Relaxed point defects in Si (Fd-3m)

Each is one defect in a periodic cell, named by the atoms that it adds and removes. Nearby atoms may have rearranged, and its site needn't be the most stable one. Unless it was free, the lattice is the bulk crystal's, which may come from another functional.

Tl in place of one Si atom (Si53Tl, charge -1), loosely relaxed in r2SCAN:
54
Lattice="8.1664 -8.1664 0 8.1664 0 8.1664 0 -8.1664 8.1664" pbc="T T T"
Si 4.764 -3.402 2.024
Si 7.424 -6.064 2.1
Si 2.105 -0.739 2.1
Si 8.866 -10.209 3.407
Si 6.122 -7.467 3.407
Si 3.404 -4.761 3.411
Si 7.489 -8.843 4.745
Si 10.207 -6.126 4.747
Si 4.766 -6.141 4.758
Si 2.026 -3.399 4.758
Si 7.503 -3.405 4.759
Si 4.763 -0.663 4.759
Si 8.87 -12.917 6.115
Si 6.13 -10.204 6.127
Si 11.573 -10.211 6.127
Si 3.416 -7.464 6.115
Si 8.847 -7.485 6.121
Si 6.122 -4.761 6.126
Si 2.131 -6.038 7.402
Si 7.404 -0.761 7.406
Si 7.488 -11.579 7.483
Si 4.755 -8.845 7.482
Si 10.208 -8.845 7.481
Si 7.487 -6.124 7.482
Si 12.94 -6.124 7.482
Si 4.765 -3.402 7.5
Si 10.208 -3.391 7.482
Tl 8.853 -15.646 8.812
Si 11.578 -12.922 8.833
Si 8.846 -10.21 8.848
Si 14.285 -10.212 8.833
Si 6.123 -7.488 8.848
Si 11.572 -7.484 8.847
Si 8.849 -4.759 8.848
Si 6.113 -12.919 8.869
Si 3.415 -10.218 8.869
Si 10.204 -11.58 10.201
Si 7.485 -8.848 10.207
Si 12.943 -8.841 10.201
Si 4.755 -6.128 10.201
Si 10.21 -6.122 10.205
Si 7.491 -3.389 10.2
Si 11.574 -15.669 11.575
Si 8.829 -12.927 11.576
Si 14.296 -12.933 11.565
Si 6.122 -10.21 11.577
Si 11.565 -10.203 11.564
Si 8.848 -7.485 11.574
Si 12.931 -11.567 12.923
Si 10.207 -8.844 12.937
Si 7.489 -6.126 12.937
Si 14.279 -15.673 14.283
Si 11.566 -12.931 14.292
Si 8.825 -10.22 14.281

Tl in place of one Si atom (Si53Tl, charge +1), loosely relaxed in r2SCAN:
54
Lattice="8.1664 -8.1664 0 8.1664 0 8.1664 0 -8.1664 8.1664" pbc="T T T"
Si 4.763 -3.403 2.046
Si 7.412 -6.055 2.21
Si 2.117 -0.751 2.209
Si 8.82 -10.224 3.418
Si 6.106 -7.512 3.421
Si 3.394 -4.772 3.383
Si 7.483 -8.851 4.79
Si 4.763 -6.123 4.756
Si 10.213 -6.119 4.792
Si 2.044 -3.404 4.757
Si 7.485 -3.397 4.759
Si 4.766 -0.68 4.758
Si 8.862 -12.914 6.093
Si 6.12 -10.214 6.143
Si 11.571 -10.21 6.116
Si 3.42 -7.469 6.092
Si 8.846 -7.485 6.13
Si 6.123 -4.761 6.115
Si 2.167 -6.006 7.394
Si 7.369 -0.792 7.403
Si 7.511 -11.571 7.484
Si 4.764 -8.821 7.482
Si 10.21 -8.849 7.48
Si 7.484 -6.12 7.48
Si 12.932 -6.148 7.485
Si 4.766 -3.401 7.49
Si 10.186 -3.398 7.485
Tl 8.851 -15.644 8.711
Si 6.148 -12.953 8.811
Si 11.593 -12.906 8.838
Si 3.382 -10.183 8.81
Si 8.856 -10.206 8.846
Si 14.269 -10.228 8.839
Si 6.128 -7.477 8.846
Si 11.567 -7.496 8.845
Si 8.838 -4.764 8.846
Si 10.216 -11.565 10.2
Si 12.927 -8.854 10.201
Si 7.493 -8.84 10.194
Si 4.77 -6.115 10.199
Si 10.201 -6.131 10.192
Si 7.478 -3.404 10.2
Si 6.132 -10.2 11.549
Si 11.589 -15.623 11.586
Si 8.874 -12.912 11.588
Si 14.293 -12.93 11.576
Si 11.568 -10.207 11.576
Si 8.847 -7.485 11.562
Si 12.932 -11.568 12.938
Si 10.202 -8.838 12.93
Si 7.494 -6.131 12.93
Si 14.275 -15.667 14.258
Si 11.577 -12.923 14.309
Si 8.834 -10.222 14.259

Tl in place of one Si atom (Si53Tl, atomic moments summing to 0.5 μB), loosely relaxed in r2SCAN:
54
Lattice="8.1664 -8.1664 0 8.1664 0 8.1664 0 -8.1664 8.1664" pbc="T T T"
Si 4.763 -3.402 2.034
Si 7.416 -6.059 2.161
Si 2.11 -0.745 2.162
Si 8.838 -10.218 3.417
Si 6.112 -7.495 3.417
Si 3.4 -4.766 3.398
Si 7.486 -8.846 4.772
Si 4.766 -6.131 4.755
Si 10.209 -6.123 4.772
Si 2.035 -3.4 4.755
Si 7.493 -3.404 4.756
Si 4.762 -0.672 4.756
Si 8.866 -12.913 6.102
Si 6.123 -10.21 6.136
Si 11.574 -10.213 6.12
Si 3.42 -7.467 6.102
Si 8.847 -7.485 6.131
Si 6.119 -4.758 6.12
Si 2.153 -6.017 7.392
Si 7.382 -0.78 7.399
Si 7.502 -11.572 7.482
Si 10.213 -8.851 7.478
Si 4.762 -8.83 7.483
Si 7.482 -6.119 7.478
Si 12.933 -6.139 7.482
Si 4.765 -3.401 7.495
Si 10.194 -3.397 7.482
Tl 8.853 -15.647 8.753
Si 6.13 -12.936 8.835
Si 11.587 -12.913 8.837
Si 3.398 -10.201 8.836
Si 8.852 -10.206 8.848
Si 14.277 -10.221 8.838
Si 6.129 -7.48 8.849
Si 11.567 -7.49 8.848
Si 8.843 -4.764 8.848
Si 10.213 -11.57 10.199
Si 7.488 -8.845 10.202
Si 12.932 -8.849 10.199
Si 4.764 -6.12 10.199
Si 10.207 -6.125 10.201
Si 7.484 -3.398 10.199
Si 11.583 -15.642 11.584
Si 8.856 -12.918 11.583
Si 14.295 -12.931 11.573
Si 6.127 -10.206 11.565
Si 11.567 -10.205 11.573
Si 8.847 -7.485 11.568
Si 12.932 -11.568 12.93
Si 10.203 -8.84 12.933
Si 7.492 -6.129 12.934
Si 14.275 -15.67 14.268
Si 11.572 -12.927 14.301
Si 8.829 -10.223 14.268
